Computed properties of K5NaO2Te (P4/mmm)

K5NaO2Te was built from K5LiO2Te (P4/mmm; itself a randomly generated crystal) by replacing Li by Na.

How was it computed?
The geometry is from LDA (VASP, 520 eV cutoff) under symmetry constraints. Single-point runs followed with the hybrid HSE06 (our DFT code). Values from the machine-learned potential MACE-MPA-0 and r2SCAN (our DFT code) follow a separate relaxation.

Computing times, on virtual CPUs of a shared Intel Xeon (Granite Rapids) server
Method | k-points | One run
LDA (VASP) | 5×5×3 | not given
r2SCAN (our DFT code) | 5×5×3 | 21 s on 1 CPU
HSE06 (our DFT code) | 3×3×2 | 2.7 min on 1 CPU
MACE-MPA-0 | n/a | under 1 s on 1 CPU
One run is the wall time to compute the 9-atom cell from scratch, at fixed geometry with those k-points, plus any analysis of its bands, orbitals and charges, which differs between methods.

Spin-orbit coupling is left out of the properties listed below, though the crystal holds Te.

Where are the atoms?
The crystal is tetragonal (P4/mmm). Its primitive cell in POSCAR format:
K5NaO2Te
1.0
5.145 0 0
0 5.145 0
0 0 9.8333
Na O K Te
1 2 5 1
Direct
0.5 0.5 0
0.5 0.5 0.2178
0.5 0.5 0.7822
0 0.5 0.2647
0.5 0 0.2647
0.5 0.5 0.5
0.5 0 0.7353
0 0.5 0.7353
0 0 0.5

What does the calculation predict?
Property | Method and value
Band gap (eV) | LDA gives 0.83, HSE06 gives 1.89, r2SCAN gives 1.04
Formation energy (eV/atom) | LDA gives −1.211, MACE-MPA-0 gives −1.112, r2SCAN gives −1.178
Volume per atom (Å³) | LDA gives 28.92, MACE-MPA-0 gives 32.23, r2SCAN gives 31.30
Bulk modulus (GPa) | MACE-MPA-0 gives 19
Harmonic-mean electron mass (m_e) | LDA gives 0.380, r2SCAN gives 0.474
Shear modulus (GPa) | MACE-MPA-0 gives 10
Highest TO phonon at Γ (cm⁻¹) | MACE-MPA-0 gives 425, r2SCAN gives 423

In LDA the gap is nearly direct; the valence edge is mainly O p.

What is known of its stability?
At 0 K, LDA in our DFT code finds no imaginary vibration at the zone centre.